Relaxed surfaces of NiMgAl6As2V6O32 (R3)

Miller indices refer to the conventional cell with roughly a = 9.7 Å, c = 20.8 Å. A slab's termination, or an adsorbate's site, needn't be the most stable one. Unless it was free, the lattice is the bulk crystal's, which may come from another functional.

A (0001) slab (12 Al, 4 As, 2 Mg, 2 Ni, 64 O and 12 V atoms), relaxed in r2SCAN+rVV10 with the first 40 atoms held:
96
Lattice="9.6684 0 0 -4.8342 8.3731 0 0 0 28.2275" pbc="T T F"
O 8.07 0.006 11.699
O 0.804 1.381 11.699
O 5.681 1.503 11.699
O -1.562 2.723 11.687
O 3.296 2.702 11.699
O 5.526 4.168 11.699
O 3.257 5.659 11.687
O 5.628 6.986 11.699
O -1.695 8.365 11.687
O 0.819 4.063 11.772
O -1.725 5.632 11.772
O 0.906 7.051 11.772
As 0 0 12.437
V 4.806 0.022 12.376
V 2.45 4.2 12.376
V 7.247 4.151 12.376
O 4.801 0.042 13.944
O 7.232 4.137 13.944
O 2.47 4.194 13.944
O 0 0 14.036
O 0 5.582 14.192
O 2.425 1.441 14.29
O 7.208 1.379 14.29
O 4.87 5.553 14.29
As 0 5.582 15.79
V 2.387 1.412 15.859
V 7.253 1.361 15.859
V 4.863 5.6 15.859
O 4.012 1.305 16.486
O -0.695 1.396 16.532
O 6.533 2.822 16.486
O 1.572 2.864 16.549
O -0.789 4.188 16.528
O 3.958 4.246 16.486
O -3.14 5.58 16.549
O 1.602 5.595 16.528
O -0.812 6.963 16.528
O 3.973 7.073 16.532
O -3.278 8.277 16.532
O 1.568 8.303 16.549
O 0 0 7.276
O 4.875 0.013 7.392
O 2.408 4.145 7.392
O 7.22 4.215 7.392
As 0 0 8.867
V 4.86 0.013 8.954
V 2.415 4.157 8.954
V 7.227 4.203 8.954
O 1.604 0.011 9.62
O 8.857 1.384 9.62
O 3.976 1.5 9.613
O 1.567 2.719 9.637
O 6.381 2.694 9.613
O -0.803 4.088 9.559
O 4.145 4.179 9.613
O 1.696 5.634 9.559
O -3.263 5.657 9.637
O -0.892 7.025 9.559
O 4.042 6.978 9.62
O 1.696 8.371 9.637
Al 2.398 1.384 10.665
Al 7.271 1.385 10.665
Al 0 2.771 10.655
Ni 4.834 2.791 10.653
Mg 0 5.582 10.697
Al 4.834 5.605 10.665
Al -2.434 6.988 10.655
Al 2.434 6.987 10.655
Ni 0 0 17.562
Al 0 2.815 17.575
Mg 4.834 2.791 17.599
Al -2.402 4.195 17.572
Al 2.402 4.195 17.572
Al -2.396 6.966 17.575
Al 2.396 6.965 17.575
Al 0 8.356 17.572
O 0.685 1.382 18.614
O -1.572 2.868 18.6
O 0.793 4.19 18.61
O -1.602 5.591 18.61
O 3.136 5.577 18.6
O 0.809 6.965 18.61
O -3.98 7.089 18.614
O -1.564 8.301 18.6
O 3.295 8.275 18.614
O 5.642 1.284 18.694
O 3.125 2.845 18.694
O 5.736 4.245 18.694
V 2.41 1.359 19.283
V 7.286 1.408 19.283
V 4.806 5.606 19.283
As 0 5.582 19.365
O 2.404 1.337 20.845
O 7.309 1.414 20.845
O 4.79 5.623 20.845
O 0 5.582 20.956

A (0001) slab (18 Al, 6 As, 3 Mg, 3 Ni, 96 O and 18 V atoms), relaxed in r2SCAN+rVV10 with the first 56 atoms held:
144
Lattice="9.6684 0 0 -4.8342 8.3731 0 0 0 35.1391" pbc="T T F"
O 4.801 0.042 13.944
O 7.232 4.137 13.944
O 2.47 4.194 13.944
O 0 0 14.036
O 0 5.582 14.192
O 2.425 1.441 14.29
O 7.208 1.379 14.29
O 4.87 5.553 14.29
As 0 5.582 15.79
V 2.387 1.412 15.859
V 7.253 1.361 15.859
V 4.863 5.6 15.859
O 4.012 1.305 16.486
O -0.695 1.396 16.532
O 6.533 2.822 16.486
O 1.572 2.864 16.549
O -0.789 4.188 16.528
O 3.958 4.246 16.486
O -3.14 5.58 16.549
O 1.602 5.595 16.528
O -0.812 6.963 16.528
O 3.973 7.073 16.532
O -3.278 8.277 16.532
O 1.568 8.303 16.549
Ni 0 0 17.559
Al 0 2.811 17.58
Mg 4.834 2.791 17.619
Al -2.402 4.194 17.566
Al 2.403 4.196 17.566
Al -2.399 6.967 17.58
Al 2.399 6.967 17.58
Al -0.001 8.357 17.566
O 0.692 1.377 18.61
O -1.577 2.868 18.599
O 0.794 4.195 18.611
O -1.598 5.588 18.611
O 3.139 5.574 18.599
O 0.804 6.963 18.611
O -3.988 7.085 18.61
O -1.562 8.305 18.599
O 3.296 8.284 18.61
O 5.653 1.272 18.683
O 3.109 2.841 18.683
O 5.74 4.26 18.683
V 2.412 1.36 19.288
V 7.284 1.409 19.288
As 0 5.582 19.349
V 4.806 5.604 19.288
O 2.398 1.346 20.855
O 7.304 1.403 20.855
O 0 5.582 20.947
O 4.801 5.624 20.855
O 4.834 2.791 21.103
O 0.036 2.762 21.202
O -2.46 6.961 21.202
O 2.425 7.023 21.202
O 0 0 7.277
O 4.878 0.021 7.389
O 2.414 4.138 7.389
O 7.211 4.213 7.389
As 0 0 8.867
V 4.861 0.016 8.951
V 2.418 4.155 8.951
V 7.224 4.202 8.951
O -0.804 4.086 9.549
O 1.697 5.634 9.549
O -0.894 7.026 9.549
O 1.603 0.011 9.621
O 8.857 1.383 9.621
O 3.976 1.503 9.61
O 1.567 2.718 9.635
O 6.379 2.692 9.61
O 4.148 4.178 9.61
O -3.264 5.657 9.635
O 4.042 6.979 9.621
O 1.697 8.371 9.635
Al 2.398 1.384 10.663
Al 7.271 1.385 10.663
Al -0.001 2.773 10.652
Ni 4.834 2.791 10.651
Mg 0 5.582 10.685
Al 4.834 5.605 10.663
Al -2.432 6.987 10.652
Al 2.433 6.986 10.652
O 8.069 0.007 11.703
O 0.806 1.382 11.703
O 5.683 1.502 11.697
O -1.566 2.73 11.678
O 3.294 2.701 11.697
O 5.526 4.17 11.697
O 3.253 5.652 11.678
O 5.628 6.984 11.703
O -1.687 8.365 11.678
O 0.819 4.068 11.763
O -1.721 5.63 11.763
O 0.902 7.049 11.763
As 0 0 12.436
V 4.809 0.021 12.376
V 2.448 4.198 12.376
V 7.246 4.154 12.376
As 4.834 2.791 22.702
V 0.026 2.813 22.771
V -2.411 6.944 22.771
V 2.385 6.989 22.771
O 1.704 0.03 23.401
O 4.044 1.397 23.439
O 8.79 1.46 23.401
O 6.436 2.803 23.439
O 4.022 4.172 23.439
O -0.861 4.285 23.448
O 1.553 5.485 23.448
O 4.009 6.883 23.401
O -0.693 6.976 23.448
O 6.413 0.068 23.468
O 1.687 2.785 23.468
O 6.403 5.52 23.468
Mg 0 0 24.51
Al 4.835 0.024 24.49
Al 2.433 1.403 24.488
Al 7.237 1.405 24.488
Al 2.437 4.174 24.49
Al 7.23 4.176 24.49
Ni 0 5.582 24.48
Al 4.833 5.565 24.488
O 3.263 0.078 25.514
O 5.628 1.399 25.522
O 3.232 2.8 25.522
O 7.969 2.787 25.514
O 5.643 4.174 25.522
O 0.854 4.296 25.531
O -1.541 5.485 25.531
O 3.27 5.508 25.514
O 0.687 6.965 25.531
O 7.962 0.056 25.61
O 0.902 1.449 25.61
O 5.639 6.868 25.61
V -0.028 2.811 26.197
V 2.414 6.943 26.197
V -2.385 6.992 26.197
As 4.834 2.791 26.278
O -0.046 2.827 27.759
O 2.409 6.919 27.759
O -2.363 7 27.759
O 4.834 2.791 27.868
